Relaxed structures from a DFT study of gaseous ZrCl2(NMe2); name: dichloro(dimethylamido)zirconium

They can include metastable forms and fragments. An ion may have rearranged or come apart. Learned potentials proposed many of the starting structures.

The neutral form of ZrCl2(NMe2) (2 C, 2 Cl, 6 H, 1 N and 1 Zr atoms, doublet), relaxed in ωB97X-D3(BJ):
12
pbc="F F F"
Zr -1.8 0.278 0.708
Cl -2.485 2.521 0.995
Cl -3.062 -1.661 1.182
C 0.603 -1.321 -0.244
N 0.032 -0.004 -0.013
C 0.933 1.084 -0.359
H -0.112 -2.103 0.032
H 0.862 -1.458 -1.301
H 1.511 -1.467 0.354
H 1.205 1.046 -1.421
H 0.459 2.051 -0.166
H 1.855 1.035 0.234

The cation of ZrCl2(NMe2) (2 C, 2 Cl, 6 H, 1 N and 1 Zr atoms, charge +1, singlet), relaxed in ωB97X-D3(BJ):
12
pbc="F F F"
Zr -1.598 0.266 1.086
Cl -2.457 2.357 0.728
Cl -2.997 -1.533 0.865
C 0.573 -1.332 -0.221
N 0.072 -0.003 0.16
C 0.911 1.103 -0.322
H -0.083 -2.119 0.158
H 0.62 -1.413 -1.309
H 1.574 -1.478 0.193
H 0.967 1.079 -1.413
H 0.498 2.067 -0.016
H 1.919 1.006 0.091

The anion of ZrCl2(NMe2) (2 C, 2 Cl, 6 H, 1 N and 1 Zr atoms, charge -1, singlet), relaxed in ωB97X-D3(BJ):
12
pbc="F F F"
Zr -1.845 0.288 0.724
Cl -2.342 2.591 1.255
Cl -3.168 -1.722 0.906
C 0.634 -1.309 -0.176
N 0.03 -0.01 -0.009
C 0.895 1.068 -0.424
H -0.051 -2.096 0.156
H 0.886 -1.509 -1.231
H 1.562 -1.407 0.412
H 1.173 0.983 -1.487
H 0.397 2.033 -0.289
H 1.828 1.09 0.164
